Relaxed structures from a DFT study of a Si dangling bond (backed by two Si and one O) near the interface of HfO2/SiO2 on Si(001) (model 2)

They can include metastable forms and reference structures, such as a clean host or a free molecule. Learned potentials proposed many of the starting structures, and made any amorphous part.

A periodic cell (H3Hf33O130Si122, charge +1), relaxed in HSE06:
288
Lattice="10.8885 0 0 0 10.8885 0 -0.2638 -0.329 39.0348" pbc="T T T"
O 7.96 7.973 0.219
O 2.734 8.07 0.289
O 2.674 2.572 0.378
Si 7.361 1.622 0.647
Si 1.651 6.891 0.605
Si 9.024 9.168 0.564
Si 1.581 1.42 0.734
Si 8.972 3.432 0.733
Si 6.84 6.874 0.676
Si 3.845 9.187 0.743
Si 3.754 3.709 0.808
Si 10.776 8.019 1.741
Si 5.47 2.516 1.859
Si 8.025 5.233 1.911
Si 10.774 2.526 1.957
Si 2.673 10.725 2.041
Si 8.096 10.752 2.047
Si 2.62 5.308 2.074
Si 5.37 8.029 2.078
Si 9.462 6.632 3.197
Si 4.095 1.2 3.309
Si 1.206 3.936 3.34
Si 6.696 3.912 3.322
Si 1.218 9.336 3.259
Si 9.523 1.144 3.386
Si 4.025 6.627 3.401
Si 6.698 9.429 3.397
Si 2.665 2.571 4.625
Si 8.113 7.997 4.619
Si 8.1 2.548 4.652
Si 5.365 5.247 4.722
Si 10.76 5.307 4.672
Si 2.603 8.007 4.653
Si 10.844 10.673 4.722
Si 5.347 10.749 4.757
Si 1.329 1.191 6.009
Si 9.427 3.922 6.03
Si 1.264 6.643 6.021
Si 6.748 6.639 6.009
Si 9.447 9.333 6.043
Si 3.959 9.357 6.042
Si 6.743 1.219 6.051
Si 3.987 3.908 6.057
Si 10.83 2.552 7.348
Si 5.382 2.568 7.404
Si 2.625 5.291 7.385
Si 8.077 5.282 7.389
Si 5.352 7.984 7.36
Si 10.808 7.984 7.397
Si 2.635 10.726 7.409
Si 8.085 10.717 7.383
Si 4.022 1.192 8.734
Si 9.457 1.202 8.717
Si 1.276 3.92 8.731
Si 9.44 6.631 8.744
Si 6.717 9.338 8.719
Si 6.729 3.941 8.774
Si 3.994 6.641 8.754
Si 1.267 9.354 8.756
Si 2.671 2.573 10.063
Si 8.144 2.591 10.099
Si 5.35 5.288 10.126
Si 10.784 5.265 10.089
Si 2.64 8.014 10.126
Si 8.068 7.979 10.094
Si 5.369 10.699 10.067
Si 10.757 10.692 10.084
Si 1.267 1.191 11.329
Si 6.757 1.187 11.361
Si 1.242 6.623 11.438
Si 4.016 3.904 11.48
Si 9.474 3.954 11.533
Si 6.725 6.638 11.488
Si 9.392 9.339 11.481
Si 4.031 9.376 11.475
Si 2.62 -0.084 12.711
Si 0.049 2.549 12.764
Si 5.447 2.499 12.754
Si 2.601 5.275 12.787
Si 10.709 7.925 12.832
Si 8.002 10.718 12.808
Si 8.047 5.289 12.906
Si 5.409 8.033 12.854
Si 9.429 1.285 14.036
Si 1.37 9.306 14.011
Si 3.977 1.255 14.086
Si 4.009 6.617 14.097
Si 6.725 3.819 14.234
Si 1.376 3.851 14.229
Si 6.639 9.475 14.312
Si 9.338 6.669 14.352
Si 10.492 10.381 14.961
Si 4.958 4.889 15.319
Si 3.389 3.111 15.426
Si 10.549 4.926 15.383
Si 2.835 8.137 15.41
Si 4.869 10.548 15.544
Si 8.351 2.689 15.576
Si 8.237 8.421 15.671
O 9.427 3.861 15.902
O 3.863 9.301 15.902
O 9.534 9.46 15.861
H 5.266 5.245 16.732
O 0.469 5.339 16.703
O 2.042 7.493 16.655
O 8.059 1.882 16.942
O 5.053 0.411 16.977
O 3.793 2.704 16.986
O 7.599 8.342 17.172
Si 1.177 6.471 17.556
Si 4.647 1.685 17.916
O -0.012 7.316 18.228
Si 7.612 1.458 18.458
O 2.152 5.633 18.535
O 7.566 10.711 18.491
O 6.09 2.072 18.582
Si 7.58 9.103 18.625
O 3.593 1.488 19.148
O 3.889 7.437 19.062
O 8.902 8.622 19.414
O 4.16 9.97 19.382
O 8.657 2.025 19.547
O 6.313 8.53 19.473
Si 10.332 7.884 19.636
Si 3.083 6.191 19.724
Si 4.74 8.55 19.868
Si 3.628 0.322 20.244
O 4.201 5.183 20.256
O 0.579 8.76 20.294
O 10.463 3.808 20.567
O 9.936 6.592 20.589
Si 9.654 2.406 20.822
O 6.798 5.783 20.805
O 2.216 -0.118 20.943
O 2.023 6.563 20.913
O 10.736 1.158 21.004
Si 5.422 5.114 21.317
O 4.235 8.381 21.411
O 4.583 0.664 21.481
O 5.555 3.563 21.695
Hf 1.951 8.503 21.746
O 6.979 10.446 21.723
Hf 8.263 6.68 21.765
Si 1.015 0.543 21.931
Hf 0.254 5.229 21.853
O 8.769 2.452 22.182
O 9.099 8.63 22.245
Si 5.689 0.197 22.521
O 6.824 7.946 22.664
Si 7.7 9.347 22.685
O 0.674 10.013 22.693
O 5.081 5.765 22.815
O 1.676 1.568 22.938
O 9.232 5.424 22.854
O 0.577 7.36 22.985
O 0.014 3.673 23.053
O 2.028 5.022 23.14
O 6.083 1.468 23.453
O 2.927 8.178 23.532
Hf 5.421 3.494 23.636
Hf 4.929 7.712 23.662
O 5.391 9.963 23.679
Hf 9.135 3.322 23.938
Hf 1.63 3.183 24.136
Hf 10.375 8.865 24.06
O 8.132 10.054 24.07
O 3.686 2.794 24.325
O 7.213 3.974 24.275
Hf 1.961 6.561 24.49
O 8.954 7.725 24.989
Hf 6.706 0.379 25.233
O -0.114 2.409 25.219
O 3.82 6.547 25.198
O 8.283 1.851 25.273
O 6.15 7.502 25.307
O 0.646 5.219 25.358
O 0.08 10.246 25.441
O 0.654 7.82 25.619
O 5.228 4.361 25.861
O 9.101 4.473 25.915
O 5.836 1.957 26.104
Hf 9.973 6.333 26.134
O 2.06 3.343 26.151
Hf 9.822 0.828 26.303
Hf 3.932 2.731 26.43
Hf 7.182 3.591 26.402
Hf 7.506 8.547 26.468
O 5.731 10.032 26.454
O 8.231 10.471 26.54
Hf 5.171 6.274 26.782
Hf 0.234 3.701 27.035
O 3.106 8.775 27.243
Hf 1.212 9.419 27.192
O 3.357 0.961 27.27
O 6.848 5.216 27.54
O 8.97 7.539 27.492
O 9.744 2.319 27.692
O 0.074 0.052 27.898
O -0.184 5.532 27.868
O 6.273 7.756 27.855
Hf 4.502 10.105 28.145
O 7.229 2.778 28.303
O 3.885 3.482 28.335
O 3.832 6.183 28.272
O 1.125 2.707 28.537
O 0.75 7.987 28.485
O 6.473 10.1 29.086
Hf 2.904 1.874 29.185
O 2.319 10.022 29.206
Hf 9.926 7.098 29.312
Hf 2.725 7.704 29.291
O 4.616 0.819 29.44
Hf 10.518 1.369 29.462
Hf 7.174 4.472 29.531
Hf 6.612 1.255 29.585
O 8.621 0.752 29.659
O 4.464 8.599 29.655
O 8.88 5.419 29.765
Hf 6.41 8.113 29.894
Hf 4.137 4.767 30.028
O 5.942 6.012 30.001
O 8.548 8.405 30.09
O 5.66 3.182 30.275
O 1.511 1.236 30.501
O 2.725 6.031 30.545
O 2.906 3.259 30.82
O 10.506 10.472 30.817
O 10.502 2.831 31.049
O -0.16 6.413 31.018
O 1.812 8.213 31.106
Hf 1.635 10.182 31.203
Hf 8.529 10.299 31.262
O 7.853 3.78 31.375
O 7.012 1.089 31.521
Hf 9.701 4.694 31.589
O 6.783 9.169 31.69
Hf 1.388 2.712 32.032
O 3.374 10.376 32.087
O 4.956 4.739 32.15
Hf 6.146 2.858 32.328
Hf 1.552 6.514 32.272
O 0.803 4.565 32.499
O 5.37 7.42 32.634
O 1.142 0.743 32.928
O 4.684 1.612 32.888
Si 6.182 8.732 33.144
Si 4.745 5.999 33.18
O 8.861 10.328 33.235
Si 4.195 0.141 33.298
O 9.013 5.351 33.303
O 3.179 6.22 33.384
O 0.578 7.581 33.617
O 5.316 9.946 33.762
O 6.567 3.313 34.194
O 7.399 8.427 34.177
Si 1.681 0.923 34.443
O 1.597 2.615 34.406
O 5.615 5.751 34.508
O 3.166 0.35 34.579
Si 8.55 9.523 34.603
Si 9.247 5.131 34.871
O 10.198 3.805 35.035
Si 0.031 7.631 35.114
Si 6.404 4.531 35.213
O 9.909 8.892 35.239
Si 0.809 3.559 35.549
O 10.031 6.352 35.547
O 0.763 0.394 35.651
O 7.881 4.961 35.705
O 1.637 4.894 35.789
O 7.91 10.39 35.835
O 1.324 7.537 36.13
O 5.494 4.25 36.52
Si 1.931 6.166 36.76
O 0.743 2.655 36.887
Si 0.242 1.118 37.01
O 3.548 6.177 36.956
O 9.533 1.068 37.126
Si 8.355 -0.03 37.306
Si 4.69 5.183 37.553
O 7.13 0.669 38.136
O 1.155 5.882 38.175
O 8.987 9.637 38.193
O 0.87 0.447 38.335
H 9.082 3.493 38.385
O 5.761 6.059 38.395
O 3.953 4.118 38.496
H 4.205 9.45 38.568

A periodic cell (H3Hf33O130Si122, net moment 1 μB), relaxed in HSE06:
288
Lattice="10.8885 0 0 0 10.8885 0 -0.2638 -0.329 39.0348" pbc="T T T"
O 7.954 7.974 0.214
O 2.732 8.066 0.286
O 2.671 2.572 0.374
Si 1.645 6.891 0.616
Si 9.019 9.167 0.571
Si 1.579 1.42 0.742
Si 7.357 1.622 0.657
Si 8.969 3.43 0.745
Si 6.837 6.874 0.685
Si 3.75 3.708 0.814
Si 3.84 9.184 0.753
Si 10.771 8.017 1.751
Si 5.465 2.516 1.867
Si 8.022 5.233 1.921
Si 10.772 2.522 1.968
Si 2.669 10.723 2.049
Si 2.617 5.306 2.08
Si 5.366 8.025 2.088
Si 8.091 10.749 2.053
Si 9.459 6.63 3.209
Si 4.092 1.198 3.319
Si 1.205 3.934 3.349
Si 6.693 3.91 3.331
Si 1.216 9.333 3.269
Si 9.519 1.139 3.395
Si 4.022 6.623 3.411
Si 6.696 9.426 3.406
Si 2.662 2.567 4.636
Si 8.11 7.995 4.632
Si 8.097 2.545 4.662
Si 5.362 5.243 4.733
Si 10.758 5.305 4.683
Si 2.601 8.002 4.664
Si 10.84 10.668 4.732
Si 5.345 10.746 4.767
Si 1.325 1.184 6.018
Si 9.425 3.918 6.04
Si 1.262 6.64 6.034
Si 6.745 6.636 6.02
Si 6.741 1.215 6.063
Si 3.985 3.903 6.07
Si 9.445 9.329 6.058
Si 3.958 9.353 6.053
Si 10.826 2.545 7.357
Si 5.378 2.563 7.418
Si 2.622 5.286 7.398
Si 8.076 5.279 7.4
Si 5.352 7.981 7.372
Si 10.808 7.98 7.414
Si 2.632 10.72 7.419
Si 8.082 10.715 7.399
Si 4.017 1.185 8.745
Si 9.457 1.199 8.733
Si 1.272 3.909 8.741
Si 6.714 9.334 8.736
Si 6.73 3.937 8.784
Si 3.991 6.64 8.765
Si 9.439 6.624 8.759
Si 1.267 9.351 8.773
Si 2.663 2.562 10.075
Si 8.139 2.586 10.115
Si 5.351 5.287 10.133
Si 10.782 5.25 10.101
Si 2.638 8.006 10.142
Si 8.077 7.984 10.108
Si 5.361 10.695 10.083
Si 10.757 10.69 10.102
Si 1.266 1.187 11.357
Si 6.76 1.172 11.374
Si 1.229 6.616 11.447
Si 4.013 3.897 11.478
Si 6.73 6.639 11.491
Si 9.399 9.34 11.505
Si 4.021 9.374 11.498
Si 9.474 3.941 11.554
Si 5.445 2.495 12.749
Si 2.591 10.775 12.748
Si 0.026 2.521 12.801
Si 2.601 5.269 12.78
Si 10.74 7.938 12.846
Si 8.03 10.744 12.827
Si 8.048 5.293 12.914
Si 5.421 8.034 12.861
Si 9.486 1.194 14.1
Si 3.971 1.251 14.077
Si 4.004 6.622 14.082
Si 1.274 9.352 14.072
Si 6.728 3.811 14.226
Si 1.372 3.851 14.226
Si 9.343 6.69 14.345
Si 6.664 9.482 14.308
Si 4.957 4.89 15.299
Si 3.389 3.112 15.411
Si 10.537 4.933 15.372
Si 2.812 8.167 15.357
Si 10.66 10.542 15.392
Si 8.377 2.666 15.534
Si 4.875 10.54 15.527
Si 8.283 8.463 15.677
O 9.418 3.868 15.893
O 3.877 9.292 15.886
O 9.542 9.47 15.967
O 2.084 7.47 16.633
H 5.261 5.242 16.715
O 0.438 5.35 16.711
O 8.052 1.899 16.934
O 5.055 0.398 16.974
O 3.797 2.706 16.979
O 7.579 8.331 17.168
Si 1.186 6.484 17.52
Si 4.649 1.679 17.893
O 0.022 7.362 18.208
Si 7.61 1.46 18.431
O 2.131 5.639 18.534
O 7.581 10.712 18.497
O 6.085 2.059 18.585
Si 7.579 9.102 18.602
O 3.593 1.485 19.136
O 3.903 7.421 19.074
O 8.883 8.594 19.428
O 4.138 9.953 19.392
O 8.646 2.03 19.543
O 6.318 8.546 19.487
Si 10.342 7.901 19.605
Si 3.071 6.185 19.711
Si 4.747 8.544 19.868
Si 3.627 0.326 20.23
O 4.169 5.161 20.262
O 0.565 8.781 20.305
O 10.467 3.798 20.575
O 9.961 6.598 20.559
Si 9.646 2.395 20.805
O 6.773 5.799 20.773
O 2.02 6.575 20.91
O 2.219 -0.112 20.95
O 10.728 1.149 20.996
Si 5.412 5.111 21.293
O 4.243 8.374 21.418
O 4.582 0.671 21.47
O 5.571 3.564 21.682
Hf 8.256 6.713 21.687
Hf 1.954 8.513 21.726
Hf 0.239 5.242 21.825
O 6.986 10.474 21.75
Si 1.01 0.548 21.923
O 8.777 2.442 22.181
O 9.093 8.654 22.262
Si 5.676 0.213 22.524
O 6.814 7.95 22.638
Si 7.682 9.35 22.698
O 0.677 10.023 22.7
O 9.192 5.449 22.792
O 5.075 5.752 22.804
O 1.653 1.591 22.928
O 0.573 7.365 22.98
O -0.009 3.726 23.078
O 2.027 5.027 23.133
O 6.052 1.484 23.469
O 2.918 8.185 23.525
Hf 5.404 3.536 23.619
Hf 4.919 7.724 23.632
O 5.364 9.97 23.671
Hf 9.113 3.325 23.923
Hf 10.382 8.859 24.041
Hf 1.613 3.196 24.129
O 8.074 10.021 24.116
O 3.679 2.819 24.322
O 7.198 3.982 24.276
Hf 1.96 6.565 24.475
O 8.96 7.72 24.98
Hf 6.679 0.395 25.238
O -0.131 2.414 25.212
O 3.818 6.556 25.186
O 8.268 1.859 25.269
O 6.144 7.518 25.286
O 0.654 5.229 25.369
O 0.058 10.247 25.436
O 0.658 7.827 25.615
O 5.222 4.378 25.861
O 9.096 4.484 25.909
O 5.828 1.968 26.14
O 2.043 3.334 26.148
Hf 9.976 6.34 26.131
Hf 9.808 0.835 26.297
Hf 3.925 2.753 26.422
Hf 7.175 3.603 26.398
Hf 7.518 8.563 26.428
O 5.708 10.045 26.45
O 8.212 10.494 26.558
Hf 5.173 6.298 26.767
Hf 0.223 3.707 27.028
O 3.094 8.8 27.234
Hf 1.196 9.422 27.174
O 3.348 0.984 27.272
O 6.844 5.231 27.535
O 8.977 7.562 27.48
O 9.737 2.323 27.688
O 6.292 7.774 27.832
O 0.071 0.061 27.892
O 10.692 5.537 27.871
Hf 4.489 10.133 28.138
O 7.236 2.799 28.307
O 3.873 3.511 28.328
O 3.834 6.212 28.262
O 1.113 2.724 28.539
O 0.748 7.996 28.479
O 6.464 10.126 29.08
Hf 2.9 1.903 29.182
O 2.318 10.03 29.212
Hf 9.924 7.113 29.303
Hf 2.722 7.728 29.285
O 4.61 0.844 29.44
Hf 10.517 1.378 29.456
Hf 7.168 4.493 29.526
Hf 6.608 1.274 29.58
O 4.467 8.617 29.639
O 8.618 0.768 29.662
O 8.871 5.442 29.766
Hf 6.416 8.139 29.864
Hf 4.135 4.794 30.018
O 5.938 6.037 29.992
O 8.552 8.429 30.078
O 5.652 3.205 30.267
O 1.512 1.253 30.498
O 2.72 6.052 30.536
O 2.9 3.284 30.816
O 10.505 10.488 30.817
O 10.498 2.843 31.047
O -0.164 6.428 31.012
O 1.808 8.229 31.105
Hf 1.635 10.197 31.201
Hf 8.526 10.315 31.262
O 7.849 3.794 31.368
O 7.003 1.107 31.517
Hf 9.698 4.708 31.583
O 6.784 9.175 31.68
Hf 1.385 2.728 32.03
O 4.956 4.762 32.143
O 3.376 10.386 32.085
Hf 6.138 2.88 32.321
Hf 1.547 6.528 32.267
O 0.798 4.58 32.493
O 5.353 7.444 32.644
O 1.144 0.757 32.926
O 4.671 1.635 32.873
Si 6.181 8.75 33.137
Si 4.739 6.017 33.18
O 8.854 10.343 33.235
Si 4.195 0.161 33.291
O 9.009 5.36 33.297
O 3.172 6.226 33.379
O 0.576 7.589 33.616
O 5.327 9.976 33.75
O 6.555 3.326 34.187
O 7.396 8.44 34.17
Si 1.682 0.938 34.443
O 1.594 2.63 34.403
O 5.611 5.764 34.504
O 3.17 0.369 34.573
Si 8.546 9.536 34.605
Si 9.241 5.14 34.867
O 10.194 3.816 35.028
Si 0.029 7.639 35.115
Si 6.394 4.541 35.213
O 9.908 8.903 35.231
O 10.023 6.364 35.54
O 0.769 0.405 35.649
Si 0.803 3.569 35.551
O 7.874 4.969 35.698
O 1.628 4.906 35.789
O 7.905 10.394 35.839
O 1.32 7.542 36.13
O 5.484 4.258 36.515
Si 1.926 6.172 36.771
O 0.736 2.661 36.883
Si 0.242 1.121 37.014
O 3.543 6.179 36.958
O 9.533 1.065 37.116
Si 8.353 -0.03 37.315
Si 4.685 5.184 37.563
O 7.13 0.674 38.138
O 1.146 5.887 38.178
O 8.985 9.635 38.194
O 0.87 0.452 38.334
H 9.076 3.485 38.394
O 5.759 6.057 38.398
O 3.947 4.113 38.494
H 4.201 9.444 38.576

A periodic cell (H3Hf33O130Si122, charge -1), relaxed in HSE06:
288
Lattice="10.8885 0 0 0 10.8885 0 -0.2638 -0.329 39.0348" pbc="T T T"
O 7.958 7.972 0.21
O 2.738 8.062 0.283
O 2.676 2.569 0.37
Si 1.649 6.89 0.627
Si 9.023 9.163 0.577
Si 1.586 1.419 0.75
Si 7.362 1.619 0.667
Si 6.842 6.872 0.692
Si 8.974 3.426 0.755
Si 3.753 3.705 0.82
Si 3.845 9.179 0.762
Si 10.775 8.015 1.76
Si 5.469 2.514 1.874
Si 8.027 5.231 1.927
Si 10.779 2.518 1.976
Si 2.622 5.303 2.086
Si 5.371 8.021 2.095
Si 2.674 10.719 2.055
Si 8.096 10.745 2.059
Si 9.464 6.627 3.218
Si 4.097 1.194 3.327
Si 6.699 3.907 3.339
Si 1.221 9.33 3.279
Si 9.526 1.133 3.403
Si 1.212 3.93 3.359
Si 4.028 6.617 3.419
Si 6.702 9.421 3.414
Si 2.669 2.563 4.647
Si 8.117 7.991 4.643
Si 8.103 2.54 4.67
Si 5.368 5.238 4.743
Si 10.765 5.301 4.692
Si 2.608 7.997 4.673
Si 10.846 10.663 4.742
Si 5.352 10.742 4.775
Si 1.332 1.179 6.029
Si 9.433 3.912 6.048
Si 1.27 6.636 6.045
Si 6.752 6.63 6.03
Si 6.749 1.21 6.073
Si 3.992 3.898 6.081
Si 3.965 9.348 6.061
Si 9.452 9.324 6.071
Si 10.833 2.54 7.368
Si 5.386 2.557 7.43
Si 2.628 5.28 7.41
Si 8.085 5.273 7.41
Si 5.359 7.977 7.382
Si 10.817 7.976 7.427
Si 2.64 10.714 7.431
Si 8.089 10.71 7.411
Si 9.467 1.193 8.747
Si 6.721 9.329 8.748
Si 4.027 1.176 8.758
Si 1.278 3.903 8.754
Si 6.741 3.929 8.795
Si 3.997 6.637 8.774
Si 9.45 6.615 8.771
Si 1.276 9.348 8.788
Si 2.665 2.548 10.084
Si 8.149 2.58 10.13
Si 10.792 5.244 10.12
Si 5.359 5.282 10.138
Si 8.092 7.981 10.116
Si 5.372 10.689 10.101
Si 10.766 10.686 10.12
Si 2.647 8.001 10.158
Si 1.274 1.181 11.382
Si 6.783 1.156 11.393
Si 4.02 3.887 11.476
Si 1.231 6.62 11.464
Si 6.742 6.633 11.492
Si 9.409 9.332 11.521
Si 4.024 9.374 11.517
Si 9.489 3.926 11.575
Si 5.451 2.485 12.745
Si 0.011 2.487 12.838
Si 2.61 5.26 12.776
Si 2.567 10.74 12.779
Si 8.056 5.287 12.916
Si 5.44 8.031 12.86
Si 10.772 7.963 12.872
Si 8.079 10.759 12.857
Si 3.97 1.24 14.064
Si 4.009 6.624 14.065
Si 9.597 1.077 14.186
Si 1.377 3.845 14.225
Si 6.747 3.787 14.218
Si 1.183 9.434 14.158
Si 9.351 6.694 14.337
Si 6.691 9.479 14.305
Si 4.969 4.884 15.276
Si 2.787 8.188 15.3
Si 3.4 3.107 15.395
Si 10.53 4.925 15.361
Si 8.418 2.611 15.492
Si 4.883 10.524 15.505
Si 8.316 8.477 15.688
Si -0.108 10.629 15.792
O 9.42 3.848 15.871
O 3.888 9.275 15.857
O 9.546 9.457 16.037
O 2.131 7.421 16.591
H 5.265 5.232 16.696
O 0.386 5.361 16.728
O 8.041 1.899 16.923
O 5.064 0.372 16.967
O 3.822 2.703 16.966
O 7.563 8.304 17.175
Si 1.192 6.491 17.478
Si 4.658 1.662 17.868
O 0.066 7.43 18.168
Si 7.617 1.445 18.408
O 2.102 5.638 18.528
O 7.611 10.694 18.513
O 6.087 2.025 18.591
Si 7.579 9.086 18.589
O 3.596 1.471 19.116
O 3.929 7.382 19.07
O 4.106 9.921 19.383
O 8.639 2.025 19.54
O 8.85 8.521 19.468
O 6.319 8.556 19.507
Si 10.367 7.912 19.564
Si 3.061 6.164 19.69
Si 4.745 8.526 19.855
Si 3.629 0.317 20.204
O 4.133 5.118 20.259
O 0.549 8.801 20.317
O 10.012 6.586 20.497
O 10.486 3.756 20.596
O 6.736 5.808 20.716
Si 9.647 2.358 20.786
O 2.025 6.582 20.898
O 2.232 -0.115 20.96
O 10.719 1.106 20.975
Si 5.4 5.094 21.259
O 4.599 0.664 21.437
O 4.236 8.358 21.41
Hf 8.245 6.769 21.538
O 5.592 3.555 21.669
Hf 1.968 8.51 21.697
Hf 0.209 5.249 21.793
O 7.005 10.501 21.814
Si 1.007 0.537 21.908
O 8.799 2.398 22.182
O 9.083 8.69 22.3
Si 5.652 0.214 22.531
O 6.795 7.937 22.587
O 9.135 5.502 22.665
Si 7.649 9.332 22.736
O 0.695 10.019 22.709
O 5.063 5.729 22.781
O 1.61 1.617 22.905
O 0.574 7.348 22.967
O -0.062 3.812 23.141
O 2.025 5.013 23.119
O 5.994 1.481 23.499
O 2.906 8.174 23.509
Hf 5.378 3.578 23.6
Hf 4.908 7.727 23.597
O 5.299 9.951 23.645
Hf 9.075 3.291 23.915
Hf 10.409 8.823 24.01
Hf 1.582 3.202 24.122
O 7.942 9.923 24.216
O 3.663 2.849 24.32
O 7.179 3.972 24.275
Hf 1.968 6.546 24.453
O 8.981 7.688 24.955
O -0.161 2.395 25.202
O 3.82 6.555 25.172
Hf 6.627 0.407 25.262
O 8.24 1.843 25.268
O 6.14 7.524 25.253
O 0.678 5.223 25.391
O 0.016 10.224 25.43
O 0.673 7.816 25.607
O 5.216 4.394 25.86
O 9.091 4.481 25.898
O 2.012 3.292 26.145
Hf 9.986 6.33 26.124
O 5.812 1.98 26.194
Hf 9.785 0.823 26.298
Hf 3.912 2.778 26.415
Hf 7.162 3.613 26.399
Hf 7.55 8.573 26.353
O 5.656 10.057 26.448
O 8.178 10.513 26.596
Hf 5.181 6.325 26.75
Hf 0.205 3.696 27.023
Hf 1.173 9.406 27.146
O 3.075 8.828 27.223
O 3.338 1.012 27.285
O 6.841 5.243 27.528
O 9.001 7.587 27.45
O 9.728 2.312 27.686
O 6.331 7.793 27.791
O 0.07 0.056 27.884
O 10.673 5.526 27.876
Hf 4.464 10.165 28.139
O 3.84 6.245 28.249
O 7.247 2.82 28.313
O 3.855 3.548 28.32
O 1.096 2.737 28.548
O 0.75 7.992 28.473
O 6.45 10.157 29.073
Hf 2.898 1.939 29.183
O 2.324 10.029 29.228
Hf 9.921 7.121 29.288
Hf 2.721 7.753 29.281
O 4.6 0.873 29.451
Hf 10.519 1.378 29.454
Hf 7.162 4.512 29.521
Hf 6.604 1.292 29.576
O 4.477 8.629 29.615
O 8.615 0.781 29.669
O 8.858 5.465 29.77
Hf 6.431 8.168 29.814
Hf 4.135 4.826 30.006
O 5.936 6.064 29.978
O 8.563 8.453 30.055
O 5.643 3.229 30.257
O 1.518 1.265 30.497
O 2.719 6.074 30.528
O 2.893 3.315 30.814
O 10.506 10.501 30.818
O 10.495 2.848 31.047
O -0.163 6.436 30.999
O 1.805 8.241 31.109
Hf 1.64 10.209 31.203
Hf 8.525 10.326 31.261
O 7.844 3.805 31.361
O 6.99 1.121 31.515
Hf 9.695 4.717 31.576
O 6.792 9.166 31.664
Hf 1.385 2.74 32.028
O 4.961 4.788 32.134
O 3.382 10.388 32.087
Hf 6.13 2.9 32.312
Hf 1.542 6.537 32.262
O 0.79 4.59 32.488
O 5.326 7.472 32.667
O 1.152 0.768 32.926
O 4.653 1.661 32.854
Si 6.182 8.766 33.127
Si 4.732 6.033 33.182
O 8.85 10.356 33.235
Si 4.201 0.181 33.282
O 9.008 5.364 33.291
O 3.161 6.221 33.377
O 0.573 7.593 33.615
O 5.352 10.014 33.732
O 6.545 3.334 34.181
O 7.396 8.449 34.161
Si 1.691 0.95 34.444
O 1.595 2.642 34.402
O 5.607 5.771 34.502
O 3.182 0.385 34.569
Si 8.545 9.544 34.605
Si 9.239 5.144 34.862
O 10.193 3.822 35.024
Si 0.028 7.644 35.115
Si 6.387 4.547 35.212
O 9.91 8.91 35.224
O 10.016 6.371 35.535
O 0.783 0.411 35.649
Si 0.801 3.576 35.553
O 7.871 4.971 35.689
O 1.623 4.914 35.791
O 7.904 10.393 35.842
O 1.318 7.544 36.129
O 5.48 4.263 36.512
Si 1.926 6.176 36.78
O 0.733 2.665 36.881
Si 0.248 1.122 37.017
O 3.543 6.179 36.958
O 9.539 1.058 37.105
Si 8.357 -0.033 37.322
Si 4.685 5.185 37.571
O 7.137 0.675 38.141
O 1.144 5.891 38.181
O 8.99 9.63 38.194
O 0.876 0.454 38.335
H 9.079 3.475 38.4
O 5.763 6.056 38.399
O 3.946 4.11 38.493
H 4.205 9.438 38.583
